Relaxed crystal structures

Sr2YTaO6 (R-3), relaxed in r2SCANh:
{"group": "R-3", "cell": {"a": 5.87, "c": 14.155}, "sites": [["Sr", "6c", 0, 0, 0.2541], ["Y", "3a", 0, 0, 0], ["Ta", "3b", 0, 0, 0.5], ["O", "18f", 0.2523, 0.3576, 0.0862]]}

Rb2BiTaO6 (Fm-3m), relaxed in r2SCANh:
{"group": "Fm-3m", "cell": {"a": 8.198}, "sites": [["Rb", "8c", 0.25, 0.25, 0.25], ["Ta", "4a", 0, 0, 0], ["Bi", "4b", 0.5, 0.5, 0.5], ["O", "24e", 0.2429, 0, 0]]}

CsTaO3 (Pm-3m), relaxed in r2SCANh:
{"group": "Pm-3m", "cell": {"a": 4.099}, "sites": [["Cs", "1a", 0, 0, 0], ["Ta", "1b", 0.5, 0.5, 0.5], ["O", "3c", 0, 0.5, 0.5]]}

Sr2YTaO6 (I4/m), relaxed in r2SCANh:
{"group": "I4/m", "cell": {"a": 5.786, "c": 8.393}, "sites": [["Sr", "4d", 0, 0.5, 0.25], ["Y", "2a", 0, 0, 0], ["Ta", "2b", 0, 0, 0.5], ["O", "4e", 0, 0, 0.2633], ["O", "8h", 0.2034, 0.3275, 0]]}

NaLa2TaO6 (R-3), relaxed in r2SCANh:
{"group": "R-3", "cell": {"a": 5.872, "c": 13.8}, "sites": [["La", "6c", 0, 0, 0.2573], ["Na", "3a", 0, 0, 0], ["Ta", "3b", 0, 0, 0.5], ["O", "18f", 0.2883, 0.3721, 0.0836]]}

Sr2InTaO6 (R-3), relaxed in r2SCANh:
{"group": "R-3", "cell": {"a": 5.761, "c": 13.945}, "sites": [["Sr", "6c", 0, 0, 0.2508], ["In", "3a", 0, 0, 0], ["Ta", "3b", 0, 0, 0.5], ["O", "18f", 0.2368, 0.3487, 0.0858]]}
